Relaxed point defects in CdZnGe2O6 (R-3)

Each is one defect in a periodic cell, named by the atoms that it adds and removes. Nearby atoms may have rearranged, and its site needn't be the most stable one. Unless it was free, the lattice is the bulk crystal's, which may come from another functional.

Cd in place of one O atom (Cd9Ge16O47Zn8, charge +2), loosely relaxed in r2SCAN:
80
Lattice="-10.0792 0 0 -5.0396 -8.7289 0 -5.0396 -2.9096 9.631" pbc="T T T"
Zn -7.593 -7.285 0.437
Zn -12.617 -7.282 0.48
Zn -5.059 -2.907 0.45
Zn -10.027 -2.892 0.559
O -5.695 -7.312 1.131
O -8.435 -8.901 1.229
O -8.558 -5.729 1.236
O -5.953 -4.562 1.181
O -10.904 -4.542 1.212
O -8.201 -2.858 1.249
O -11.065 -1.369 1.24
O -13.442 -8.923 1.252
O -10.784 -7.212 1.254
O -13.575 -5.628 1.3
O -3.234 -2.851 1.264
O -5.996 -1.355 1.254
Ge -12.494 -4.314 2.069
Ge -15.093 -8.789 2.157
Ge -10.084 -8.724 2.165
Ge -5.136 -5.919 2.156
Ge -7.593 -4.391 2.157
Ge -10.089 -5.833 2.418
Ge -7.528 -1.492 2.421
Ge -2.519 -1.425 2.395
O -14.531 -7.313 3.307
O -6.686 -5.696 3.266
O -11.735 -5.51 3.346
O -11.537 -9.027 3.397
O -6.49 -8.959 3.365
O -9.597 -7.313 3.396
O -9.08 -4.585 3.364
O -12.1 -2.977 3.356
O -6.985 -3.034 3.375
O -9.113 -1.196 3.37
O -4.039 -1.091 3.39
Cd -7.638 -7.358 4.34
Cd -12.513 -7.34 4.298
Cd -10.093 -2.883 4.301
Cd -4.969 -2.776 4.25
Cd -4.764 -5.35 4.609
Cd -15.131 -8.776 5.325
Cd -7.644 -4.311 5.308
Cd -10.082 -8.708 5.355
Cd -12.456 -4.268 5.36
O -16.086 -10.492 6.245
O -13.152 -8.619 6.245
O -10.539 -4.306 6.246
O -8.599 -2.621 6.243
O -11.008 -10.456 6.263
O -8.095 -8.684 6.27
O -16.078 -7.03 6.287
O -11.114 -7.011 6.254
O -8.464 -6.107 6.259
O -13.652 -2.706 6.312
O -13.554 -5.996 6.365
O -5.715 -4.362 6.422
Ge -17.634 -10.198 7.235
Ge -12.601 -10.154 7.192
Ge -10.05 -5.809 7.216
Ge -15.136 -5.827 7.414
Ge -7.542 -7.283 7.46
Ge -12.592 -7.241 7.471
Ge -10.06 -2.898 7.466
Ge -5.055 -2.905 7.497
O -14.14 -10.28 8.381
O -9.083 -10.297 8.426
O -16.966 -8.799 8.398
O -11.942 -8.773 8.368
O -9.198 -7.093 8.38
O -11.598 -5.915 8.395
O -9.385 -4.42 8.389
O -11.709 -2.737 8.393
O -6.705 -2.701 8.395
O -14.217 -7.1 8.459
O -6.606 -5.99 8.479
O -14.467 -4.401 8.487
Zn -10.095 -8.72 8.936
Zn -15.121 -8.743 9.146
Zn -12.582 -4.35 9.148
Zn -7.549 -4.348 9.112

Cd in place of one O atom (Cd9Ge16O47Zn8, charge +4), loosely relaxed in r2SCAN:
80
Lattice="-10.0792 0 0 -5.0396 -8.7289 0 -5.0396 -2.9096 9.631" pbc="T T T"
Zn -7.63 -7.311 0.402
Zn -5.034 -2.895 0.417
Zn -12.584 -7.284 0.466
Zn -9.974 -2.886 0.54
O -5.716 -7.431 1.057
O -5.924 -4.555 1.139
O -13.43 -8.927 1.246
O -8.42 -8.924 1.232
O -10.839 -4.547 1.183
O -3.208 -2.861 1.239
O -5.987 -1.356 1.229
O -10.758 -7.211 1.252
O -8.501 -5.74 1.252
O -13.561 -5.6 1.31
O -8.172 -2.855 1.264
O -11.053 -1.435 1.279
Ge -5.156 -6.008 1.95
Ge -12.427 -4.308 2
Ge -15.084 -8.839 2.138
Ge -10.071 -8.742 2.148
Ge -7.553 -4.382 2.139
Ge -10.05 -5.846 2.407
Ge -7.498 -1.492 2.414
Ge -2.528 -1.444 2.408
O -14.481 -7.216 3.218
O -6.533 -5.672 3.215
O -11.731 -5.497 3.322
O -11.512 -9.044 3.395
O -6.466 -8.962 3.368
O -9.576 -7.328 3.386
O -9.024 -4.602 3.363
O -6.915 -3.054 3.372
O -12.188 -3.033 3.387
O -9.084 -1.182 3.38
O -4.05 -1.137 3.382
Cd -10.113 -2.897 4.238
Cd -12.475 -7.348 4.261
Cd -7.628 -7.349 4.301
Cd -5.081 -2.658 4.445
Cd -4.976 -5.688 4.732
Cd -15.108 -8.842 5.335
Cd -10.059 -8.625 5.332
Cd -7.722 -4.268 5.342
Cd -12.438 -4.269 5.378
O -16.112 -10.509 6.212
O -13.148 -8.557 6.225
O -11.113 -6.965 6.236
O -8.444 -6.111 6.223
O -10.494 -4.279 6.199
O -8.61 -2.537 6.204
O -10.988 -10.361 6.307
O -8.088 -8.669 6.257
O -16.041 -7.042 6.291
O -13.558 -5.923 6.318
O -5.685 -4.312 6.31
O -13.674 -2.703 6.274
Ge -17.63 -10.183 7.21
Ge -12.615 -10.105 7.182
Ge -10.034 -5.772 7.188
Ge -7.532 -7.269 7.443
Ge -15.133 -5.783 7.423
Ge -10.058 -2.87 7.443
Ge -12.578 -7.203 7.451
Ge -5.063 -2.864 7.508
O -9.071 -10.281 8.414
O -14.143 -10.249 8.369
O -16.964 -8.778 8.387
O -11.958 -8.741 8.367
O -14.194 -7.047 8.439
O -9.184 -7.049 8.363
O -6.607 -5.951 8.44
O -11.6 -5.875 8.361
O -9.379 -4.39 8.355
O -11.712 -2.715 8.371
O -6.726 -2.708 8.353
O -14.48 -4.362 8.463
Zn -10.092 -8.684 8.723
Zn -15.117 -8.708 9.11
Zn -12.564 -4.321 9.143
Zn -7.562 -4.339 9.124

Cd in place of one O atom (Cd9Ge16O47Zn8, charge +3, atomic moments summing to 0.7 μB), loosely relaxed in r2SCAN:
80
Lattice="-10.0792 0 0 -5.0396 -8.7289 0 -5.0396 -2.9096 9.631" pbc="T T T"
Zn -7.623 -7.307 0.421
Zn -5.052 -2.901 0.44
Zn -12.599 -7.287 0.477
Zn -10.002 -2.89 0.559
O -5.712 -7.38 1.092
O -8.434 -8.917 1.242
O -5.937 -4.565 1.175
O -10.872 -4.545 1.207
O -13.44 -8.924 1.259
O -10.771 -7.211 1.262
O -8.528 -5.738 1.257
O -13.574 -5.62 1.326
O -8.187 -2.856 1.264
O -3.228 -2.861 1.262
O -11.065 -1.405 1.263
O -5.995 -1.356 1.253
Ge -12.46 -4.312 2.043
Ge -5.158 -5.984 2.057
Ge -15.094 -8.821 2.153
Ge -10.08 -8.734 2.169
Ge -7.576 -4.385 2.157
Ge -10.07 -5.84 2.423
Ge -7.514 -1.491 2.427
Ge -2.528 -1.437 2.41
O -14.519 -7.267 3.276
O -6.611 -5.69 3.253
O -11.737 -5.505 3.344
O -11.53 -9.031 3.403
O -6.482 -8.963 3.372
O -9.587 -7.321 3.402
O -9.054 -4.592 3.375
O -12.141 -3.004 3.378
O -6.951 -3.044 3.381
O -9.102 -1.19 3.384
O -4.049 -1.118 3.397
Cd -7.632 -7.354 4.333
Cd -12.502 -7.345 4.294
Cd -10.108 -2.888 4.288
Cd -5.012 -2.739 4.365
Cd -4.864 -5.477 4.672
Cd -15.128 -8.8 5.339
Cd -7.689 -4.294 5.334
Cd -10.076 -8.677 5.352
Cd -12.459 -4.282 5.367
O -16.099 -10.498 6.239
O -13.156 -8.596 6.244
O -8.463 -6.111 6.248
O -10.531 -4.298 6.236
O -8.611 -2.589 6.234
O -11.005 -10.421 6.287
O -8.091 -8.68 6.268
O -16.065 -7.02 6.275
O -11.119 -6.996 6.254
O -13.666 -2.712 6.303
O -13.555 -5.967 6.361
O -5.717 -4.338 6.4
Ge -17.636 -10.195 7.228
Ge -12.614 -10.137 7.193
Ge -10.049 -5.798 7.211
Ge -15.139 -5.811 7.426
Ge -7.543 -7.278 7.455
Ge -12.59 -7.23 7.471
Ge -10.065 -2.889 7.464
Ge -5.065 -2.89 7.514
O -14.148 -10.269 8.384
O -9.081 -10.293 8.424
O -16.971 -8.792 8.399
O -11.955 -8.765 8.375
O -9.195 -7.079 8.379
O -11.601 -5.905 8.392
O -9.388 -4.412 8.382
O -11.715 -2.73 8.39
O -6.722 -2.706 8.386
O -14.214 -7.084 8.458
O -6.61 -5.982 8.469
O -14.477 -4.389 8.489
Zn -10.099 -8.707 8.848
Zn -15.126 -8.732 9.139
Zn -7.557 -4.351 9.121
Zn -12.578 -4.341 9.149

Cd in place of one Ge atom (Cd9Ge15O48Zn8, charge -2), loosely relaxed in r2SCAN:
80
Lattice="-10.0792 0 0 -5.0396 -8.7289 0 -5.0396 -2.9096 9.631" pbc="T T T"
Zn -12.537 -7.235 0.513
Zn -7.623 -7.245 0.513
Zn -10.068 -2.981 0.518
Zn -5.035 -2.908 0.476
O -13.125 -8.986 1.09
O -5.813 -6.873 1.091
O -11.295 -1.6 1.095
O -10.686 -7.215 1.24
O -8.561 -5.65 1.241
O -10.981 -4.594 1.239
O -8.407 -8.895 1.274
O -13.572 -5.73 1.274
O -5.93 -4.412 1.316
O -3.287 -2.933 1.317
O -8.245 -2.835 1.271
O -5.892 -1.383 1.314
Cd -15.118 -8.729 1.888
Ge -10.031 -8.735 2.192
Ge -12.625 -4.405 2.193
Ge -7.576 -4.323 2.191
Ge -10.076 -5.82 2.428
Ge -5.093 -5.772 2.439
Ge -2.531 -1.529 2.441
Ge -7.487 -1.428 2.438
O -11.503 -8.898 3.39
O -9.465 -7.305 3.374
O -11.668 -5.609 3.375
O -6.698 -5.512 3.391
O -4.025 -4.571 3.402
O -9.099 -4.546 3.373
O -12.035 -3.049 3.391
O -6.983 -2.959 3.4
O -4.109 -1.203 3.401
O -6.626 -9.144 3.516
O -14.684 -7.152 3.512
O -8.928 -1.169 3.511
Cd -12.7 -7.314 4.28
Cd -7.472 -7.342 4.28
Cd -10.064 -2.803 4.28
Cd -5.039 -2.912 4.351
Cd -15.117 -8.732 5.167
Cd -10.073 -8.682 5.277
Cd -12.557 -4.398 5.277
Cd -7.604 -4.386 5.277
O -11.129 -7.024 6.246
O -8.513 -6.13 6.245
O -10.594 -4.31 6.245
O -16.026 -10.44 6.265
O -10.993 -10.424 6.268
O -13.185 -8.662 6.266
O -8.131 -8.711 6.285
O -16.144 -7.094 6.264
O -13.557 -6.064 6.287
O -5.635 -4.311 6.27
O -13.607 -2.731 6.268
O -8.548 -2.689 6.285
Ge -17.621 -10.216 7.216
Ge -12.584 -10.155 7.218
Ge -15.156 -5.827 7.219
Ge -10.08 -5.821 7.212
Ge -12.618 -7.252 7.442
Ge -7.571 -7.305 7.441
Ge -10.048 -2.908 7.441
Ge -5.039 -2.911 7.457
O -14.124 -10.293 8.405
O -9.084 -10.326 8.39
O -16.974 -8.816 8.405
O -11.937 -8.744 8.357
O -14.266 -7.089 8.407
O -9.23 -7.126 8.379
O -6.624 -5.969 8.356
O -11.636 -5.904 8.378
O -14.483 -4.435 8.392
O -9.373 -4.435 8.38
O -11.681 -2.753 8.355
O -6.676 -2.705 8.391
Zn -15.123 -8.733 9.143
Zn -10.097 -8.75 9.158
Zn -7.531 -4.372 9.162
Zn -12.61 -4.341 9.158

Cd in place of one Ge atom (Cd9Ge15O48Zn8, charge -1, atomic moments summing to 0.9 μB), loosely relaxed in r2SCAN:
80
Lattice="-10.0792 0 0 -5.0396 -8.7289 0 -5.0396 -2.9096 9.631" pbc="T T T"
Zn -12.541 -7.229 0.494
Zn -7.626 -7.249 0.495
Zn -10.058 -2.989 0.494
Zn -5.04 -2.906 0.459
O -13.166 -8.98 1.102
O -5.801 -6.906 1.1
O -11.273 -1.578 1.105
O -10.698 -7.213 1.241
O -8.557 -5.659 1.241
O -10.977 -4.584 1.241
O -8.411 -8.899 1.273
O -13.572 -5.724 1.27
O -5.927 -4.431 1.297
O -3.271 -2.917 1.289
O -8.242 -2.837 1.27
O -5.909 -1.372 1.299
Cd -15.124 -8.737 1.957
Ge -10.041 -8.726 2.191
Ge -12.616 -4.402 2.191
Ge -7.577 -4.333 2.19
Ge -10.075 -5.819 2.426
Ge -5.084 -5.759 2.425
Ge -2.557 -1.528 2.43
Ge -7.481 -1.447 2.432
O -11.517 -8.91 3.385
O -9.476 -7.31 3.376
O -11.666 -5.596 3.376
O -6.681 -5.521 3.384
O -9.089 -4.554 3.374
O -4.021 -4.573 3.397
O -12.041 -3.029 3.383
O -6.978 -2.964 3.394
O -4.109 -1.199 3.404
O -6.621 -9.113 3.483
O -14.659 -7.174 3.481
O -8.949 -1.187 3.497
Cd -12.668 -7.306 4.303
Cd -7.497 -7.316 4.306
Cd -10.073 -2.837 4.304
Cd -5.037 -2.913 4.364
Cd -15.111 -8.732 5.217
Cd -10.076 -8.687 5.289
Cd -12.563 -4.394 5.288
Cd -7.597 -4.382 5.286
O -16.032 -10.444 6.262
O -10.994 -10.429 6.271
O -13.172 -8.663 6.265
O -8.123 -8.706 6.278
O -16.146 -7.085 6.262
O -11.126 -7.025 6.252
O -13.556 -6.073 6.28
O -8.511 -6.124 6.252
O -10.599 -4.309 6.252
O -5.63 -4.311 6.27
O -13.609 -2.727 6.27
O -8.556 -2.687 6.282
Ge -17.625 -10.212 7.216
Ge -12.583 -10.162 7.218
Ge -15.15 -5.823 7.217
Ge -10.079 -5.82 7.214
Ge -7.573 -7.3 7.449
Ge -10.051 -2.909 7.449
Ge -12.613 -7.252 7.451
Ge -5.039 -2.912 7.46
O -14.125 -10.294 8.404
O -9.085 -10.324 8.392
O -16.973 -8.813 8.402
O -11.937 -8.751 8.363
O -14.265 -7.09 8.404
O -9.23 -7.123 8.383
O -6.616 -5.965 8.362
O -11.633 -5.904 8.386
O -14.48 -4.435 8.396
O -9.376 -4.435 8.385
O -11.688 -2.749 8.363
O -6.675 -2.708 8.395
Zn -10.095 -8.753 9.147
Zn -15.123 -8.733 9.137
Zn -7.531 -4.366 9.142
Zn -12.615 -4.341 9.146

Zn in place of one O atom (Cd8Ge16O47Zn9, charge +2), loosely relaxed in r2SCAN:
80
Lattice="-10.0792 0 0 -5.0396 -8.7289 0 -5.0396 -2.9096 9.631" pbc="T T T"
Zn -7.542 -7.256 0.446
Zn -5.04 -2.871 0.406
Zn -12.597 -7.259 0.463
Zn -10.012 -2.812 0.548
O -8.422 -8.861 1.225
O -10.749 -7.166 1.219
O -5.655 -7.224 1.194
O -10.841 -4.501 1.168
O -5.917 -4.503 1.221
O -8.19 -2.812 1.244
O -3.185 -2.808 1.208
O -11.041 -1.3 1.248
O -6.002 -1.321 1.217
O -13.448 -8.858 1.277
O -8.488 -5.701 1.263
O -13.542 -5.586 1.316
Ge -12.428 -4.273 2.018
Ge -10.08 -8.703 2.138
Ge -15.086 -8.723 2.184
Ge -5.077 -5.826 2.233
Ge -7.564 -4.336 2.173
Ge -10.041 -5.806 2.4
Ge -7.523 -1.442 2.42
Ge -2.501 -1.372 2.381
O -11.684 -5.457 3.311
O -12.067 -2.936 3.315
O -4.077 -1.158 3.345
O -11.54 -8.959 3.357
O -6.499 -8.895 3.372
O -9.579 -7.307 3.367
O -14.516 -7.198 3.408
O -6.606 -5.609 3.364
O -9.045 -4.557 3.368
O -6.944 -2.973 3.364
O -9.116 -1.154 3.382
Cd -4.765 -3.125 3.902
Cd -12.459 -7.275 4.302
Cd -7.661 -7.296 4.348
Cd -10.09 -2.883 4.317
Zn -4.899 -5.562 4.739
Cd -10.087 -8.88 5.278
Cd -15.118 -8.788 5.331
Cd -12.541 -4.283 5.302
Cd -7.583 -4.244 5.3
O -16.102 -10.485 6.244
O -13.147 -8.657 6.243
O -11.083 -7.086 6.225
O -16.079 -7.025 6.238
O -8.457 -6.06 6.249
O -10.615 -4.315 6.236
O -8.639 -2.644 6.247
O -11.068 -10.517 6.251
O -8.118 -8.664 6.252
O -13.58 -6.044 6.252
O -5.641 -4.407 6.322
O -13.66 -2.681 6.265
Ge -17.658 -10.187 7.212
Ge -12.619 -10.188 7.204
Ge -10.072 -5.823 7.167
Ge -12.581 -7.281 7.428
Ge -7.563 -7.272 7.435
Ge -15.124 -5.843 7.387
Ge -5.06 -2.913 7.429
Ge -10.095 -2.907 7.46
O -11.625 -5.934 8.338
O -14.152 -10.295 8.383
O -9.104 -10.303 8.394
O -16.981 -8.787 8.381
O -11.946 -8.798 8.381
O -14.203 -7.112 8.41
O -9.209 -7.086 8.366
O -6.6 -5.984 8.438
O -14.458 -4.414 8.443
O -9.42 -4.434 8.372
O -11.734 -2.725 8.392
O -6.699 -2.743 8.388
Zn -10.091 -8.725 8.941
Zn -15.124 -8.738 9.119
Zn -12.572 -4.361 9.121
Zn -7.572 -4.363 9.093

Zn in place of one O atom (Cd8Ge16O47Zn9, charge +4), loosely relaxed in r2SCAN:
80
Lattice="-10.0792 0 0 -5.0396 -8.7289 0 -5.0396 -2.9096 9.631" pbc="T T T"
Zn -7.611 -7.293 0.411
Zn -5.027 -2.872 0.423
Zn -12.579 -7.263 0.467
Zn -9.979 -2.848 0.516
O -5.711 -7.352 1.14
O -8.425 -8.902 1.231
O -10.739 -7.175 1.233
O -10.811 -4.52 1.168
O -5.911 -4.521 1.2
O -3.182 -2.839 1.213
O -6.007 -1.327 1.213
O -13.457 -8.871 1.27
O -8.446 -5.72 1.296
O -8.182 -2.819 1.254
O -11.057 -1.395 1.271
O -13.554 -5.579 1.366
Ge -12.397 -4.282 1.998
Ge -10.081 -8.721 2.137
Ge -5.134 -5.943 2.066
Ge -15.107 -8.808 2.155
Ge -7.541 -4.325 2.167
Ge -10.02 -5.824 2.405
Ge -7.518 -1.446 2.414
Ge -2.538 -1.423 2.406
O -11.68 -5.457 3.314
O -11.532 -8.986 3.371
O -6.491 -8.931 3.374
O -9.572 -7.32 3.378
O -14.501 -7.137 3.356
O -6.427 -5.549 3.382
O -9.001 -4.588 3.383
O -12.195 -3.01 3.385
O -6.941 -2.983 3.372
O -9.115 -1.164 3.382
O -4.085 -1.155 3.361
Cd -12.46 -7.288 4.266
Cd -7.643 -7.311 4.298
Cd -10.121 -2.911 4.26
Cd -5.052 -2.755 4.408
Zn -15.178 -5.945 4.826
Cd -15.085 -8.876 5.335
Cd -10.069 -8.686 5.308
Cd -12.483 -4.301 5.375
Cd -7.678 -4.272 5.353
O -16.11 -10.511 6.228
O -13.13 -8.61 6.225
O -11.106 -7.001 6.225
O -8.456 -6.108 6.228
O -13.61 -6.005 6.176
O -5.61 -4.375 6.179
O -10.535 -4.292 6.212
O -8.621 -2.575 6.222
O -11.002 -10.421 6.277
O -8.104 -8.674 6.261
O -16.057 -7.073 6.255
O -13.662 -2.7 6.264
Ge -17.636 -10.183 7.212
Ge -12.609 -10.144 7.189
Ge -10.054 -5.788 7.183
Ge -7.557 -7.274 7.44
Ge -12.577 -7.247 7.424
Ge -15.121 -5.8 7.366
Ge -10.073 -2.887 7.455
Ge -5.048 -2.877 7.475
O -11.631 -5.896 8.33
O -6.703 -2.745 8.343
O -14.138 -10.267 8.379
O -9.081 -10.293 8.408
O -16.976 -8.774 8.393
O -11.95 -8.77 8.372
O -14.194 -7.064 8.389
O -9.199 -7.058 8.372
O -6.595 -5.947 8.391
O -14.464 -4.387 8.408
O -9.398 -4.41 8.368
O -11.722 -2.712 8.387
Zn -10.091 -8.7 8.783
Zn -15.118 -8.714 9.1
Zn -7.566 -4.355 9.121
Zn -12.554 -4.335 9.141

Zn in place of one O atom (Cd8Ge16O47Zn9, charge +3, atomic moments summing to 0.6 μB), loosely relaxed in r2SCAN:
80
Lattice="-10.0792 0 0 -5.0396 -8.7289 0 -5.0396 -2.9096 9.631" pbc="T T T"
Zn -7.584 -7.275 0.417
Zn -5.033 -2.875 0.421
Zn -12.588 -7.266 0.468
Zn -9.993 -2.84 0.537
O -8.424 -8.888 1.225
O -5.691 -7.303 1.164
O -10.741 -7.172 1.222
O -10.832 -4.513 1.169
O -5.912 -4.518 1.214
O -3.187 -2.831 1.211
O -6.007 -1.327 1.212
O -13.455 -8.871 1.272
O -8.464 -5.711 1.282
O -13.552 -5.591 1.333
O -8.186 -2.82 1.256
O -11.054 -1.359 1.257
Ge -12.42 -4.282 2.012
Ge -10.082 -8.716 2.135
Ge -5.111 -5.902 2.137
Ge -15.101 -8.779 2.165
Ge -7.551 -4.331 2.177
Ge -10.033 -5.816 2.4
Ge -7.52 -1.449 2.421
Ge -2.527 -1.406 2.396
O -11.686 -5.466 3.309
O -11.54 -8.969 3.358
O -6.496 -8.92 3.37
O -9.577 -7.315 3.37
O -14.513 -7.164 3.381
O -6.517 -5.588 3.374
O -9.024 -4.576 3.378
O -12.13 -2.975 3.352
O -6.94 -2.981 3.377
O -9.116 -1.16 3.384
O -4.086 -1.158 3.354
Cd -4.902 -2.961 4.238
Cd -12.464 -7.283 4.287
Cd -7.652 -7.308 4.317
Cd -10.109 -2.897 4.29
Zn -5.025 -5.764 4.793
Cd -15.104 -8.824 5.332
Cd -10.082 -8.779 5.289
Cd -12.519 -4.307 5.318
Cd -7.637 -4.258 5.331
O -16.102 -10.489 6.238
O -11.028 -10.479 6.241
O -8.108 -8.663 6.249
O -13.136 -8.628 6.229
O -16.059 -7.023 6.219
O -11.091 -7.04 6.226
O -8.458 -6.08 6.232
O -13.585 -6.02 6.236
O -10.583 -4.297 6.226
O -8.631 -2.602 6.23
O -5.63 -4.378 6.273
O -13.652 -2.693 6.27
Ge -17.643 -10.178 7.21
Ge -12.606 -10.162 7.184
Ge -10.062 -5.799 7.175
Ge -12.576 -7.258 7.426
Ge -7.56 -7.265 7.429
Ge -15.116 -5.815 7.386
Ge -10.083 -2.889 7.457
Ge -5.051 -2.892 7.452
O -11.622 -5.912 8.34
O -14.138 -10.275 8.378
O -9.09 -10.291 8.399
O -16.972 -8.769 8.374
O -11.941 -8.781 8.367
O -14.198 -7.089 8.406
O -9.199 -7.064 8.368
O -6.597 -5.964 8.408
O -14.457 -4.394 8.434
O -9.403 -4.414 8.362
O -11.726 -2.707 8.393
O -6.699 -2.735 8.361
Zn -10.086 -8.702 8.854
Zn -15.122 -8.727 9.106
Zn -7.567 -4.354 9.109
Zn -12.557 -4.342 9.136

Zn in place of one Ge atom (Cd8Ge15O48Zn9, charge -2), relaxed in r2SCAN:
80
Lattice="-10.0792 0 0 -5.0396 -8.7289 0 -5.0396 -2.9096 9.631" pbc="T T T"
Zn -12.599 -7.285 0.535
Zn -7.549 -7.273 0.535
Zn -10.084 -2.906 0.536
Zn -5.034 -2.91 0.502
O -13.305 -8.987 1.139
O -5.721 -7.031 1.138
O -11.203 -1.441 1.141
O -10.731 -7.211 1.241
O -8.543 -5.692 1.241
O -10.955 -4.559 1.241
O -8.437 -8.889 1.253
O -13.552 -5.706 1.252
O -5.915 -4.48 1.274
O -8.238 -2.866 1.251
O -3.237 -2.885 1.275
O -5.957 -1.366 1.274
Zn -15.115 -8.728 2.04
Ge -10.066 -8.741 2.178
Ge -12.611 -4.373 2.179
Ge -7.556 -4.351 2.178
Ge -10.077 -5.82 2.417
Ge -5.052 -5.831 2.425
Ge -2.499 -1.464 2.427
Ge -7.559 -1.437 2.427
O -11.544 -8.929 3.378
O -9.509 -7.318 3.373
O -14.595 -7.231 3.446
O -11.657 -5.567 3.374
O -6.651 -5.535 3.377
O -9.067 -4.58 3.374
O -4.018 -4.573 3.375
O -12.039 -3 3.379
O -6.987 -2.966 3.374
O -9.038 -1.206 3.449
O -4.109 -1.197 3.374
O -6.601 -9.028 3.451
Cd -12.645 -7.289 4.306
Cd -7.523 -7.307 4.306
Cd -10.068 -2.864 4.305
Cd -5.038 -2.911 4.329
Cd -15.117 -8.731 5.157
Cd -10.077 -8.71 5.28
Cd -12.581 -4.38 5.281
Cd -7.578 -4.376 5.28
O -16.035 -10.439 6.268
O -11.007 -10.438 6.26
O -13.18 -8.668 6.269
O -8.13 -8.696 6.28
O -16.14 -7.084 6.267
O -11.115 -7.04 6.256
O -13.545 -6.07 6.28
O -8.507 -6.11 6.256
O -10.614 -4.313 6.255
O -5.615 -4.315 6.26
O -13.613 -2.709 6.258
O -8.562 -2.696 6.279
Ge -17.625 -10.2 7.221
Ge -12.595 -10.166 7.222
Ge -15.14 -5.829 7.223
Ge -10.081 -5.821 7.227
Ge -12.612 -7.259 7.453
Ge -7.567 -7.294 7.452
Ge -10.059 -2.908 7.451
Ge -5.039 -2.91 7.456
O -14.135 -10.296 8.398
O -9.09 -10.316 8.381
O -16.97 -8.804 8.399
O -11.935 -8.762 8.37
O -14.258 -7.096 8.4
O -9.226 -7.122 8.385
O -6.61 -5.955 8.37
O -11.636 -5.909 8.384
O -14.469 -4.434 8.382
O -9.38 -4.432 8.385
O -11.699 -2.747 8.369
O -6.682 -2.714 8.382
Zn -15.123 -8.733 9.146
Zn -10.099 -8.76 9.186
Zn -7.524 -4.366 9.189
Zn -12.617 -4.336 9.188

Zn in place of one Ge atom (Cd8Ge15O48Zn9, charge -1, atomic moments summing to 0.9 μB), loosely relaxed in r2SCAN:
80
Lattice="-10.0792 0 0 -5.0396 -8.7289 0 -5.0396 -2.9096 9.631" pbc="T T T"
Zn -12.598 -7.274 0.522
Zn -7.559 -7.273 0.523
Zn -10.072 -2.917 0.52
Zn -5.037 -2.906 0.481
O -13.342 -8.973 1.158
O -10.738 -7.211 1.242
O -5.72 -7.061 1.15
O -8.543 -5.694 1.242
O -10.955 -4.553 1.243
O -11.174 -1.423 1.159
O -8.437 -8.897 1.251
O -13.559 -5.703 1.25
O -5.912 -4.489 1.263
O -8.233 -2.86 1.252
O -3.225 -2.875 1.257
O -5.972 -1.357 1.265
Zn -15.118 -8.732 2.081
Ge -10.07 -8.732 2.178
Ge -12.605 -4.376 2.179
Ge -7.558 -4.357 2.178
Ge -10.076 -5.821 2.417
Ge -5.054 -5.818 2.412
Ge -2.52 -1.473 2.414
Ge -7.549 -1.447 2.424
O -6.577 -9.012 3.409
O -11.55 -8.935 3.376
O -14.592 -7.259 3.414
O -9.507 -7.321 3.373
O -11.659 -5.564 3.375
O -6.644 -5.54 3.374
O -9.064 -4.579 3.372
O -4.018 -4.582 3.375
O -12.043 -2.988 3.373
O -6.988 -2.965 3.375
O -9.058 -1.202 3.43
O -4.101 -1.191 3.381
Cd -12.631 -7.287 4.318
Cd -7.532 -7.293 4.32
Cd -10.073 -2.88 4.318
Cd -5.036 -2.913 4.342
Cd -15.111 -8.733 5.208
Cd -10.081 -8.709 5.292
Cd -12.579 -4.379 5.291
Cd -7.576 -4.375 5.289
O -16.04 -10.444 6.265
O -11.006 -10.442 6.265
O -13.17 -8.669 6.267
O -8.121 -8.694 6.27
O -16.142 -7.079 6.265
O -11.117 -7.038 6.259
O -13.547 -6.08 6.273
O -8.505 -6.11 6.259
O -10.614 -4.311 6.259
O -5.612 -4.314 6.265
O -13.615 -2.709 6.264
O -8.567 -2.691 6.276
Ge -17.628 -10.199 7.221
Ge -12.594 -10.17 7.223
Ge -15.137 -5.827 7.221
Ge -10.08 -5.821 7.225
Ge -12.608 -7.261 7.459
Ge -7.567 -7.291 7.457
Ge -10.062 -2.909 7.457
Ge -5.039 -2.911 7.46
O -14.135 -10.298 8.4
O -9.09 -10.314 8.387
O -16.972 -8.802 8.398
O -11.935 -8.768 8.376
O -14.257 -7.095 8.399
O -9.226 -7.121 8.386
O -6.603 -5.952 8.376
O -11.634 -5.909 8.389
O -14.468 -4.435 8.389
O -9.381 -4.432 8.388
O -11.705 -2.744 8.377
O -6.682 -2.717 8.39
Zn -15.123 -8.733 9.14
Zn -10.099 -8.758 9.171
Zn -7.526 -4.364 9.165
Zn -12.618 -4.337 9.17
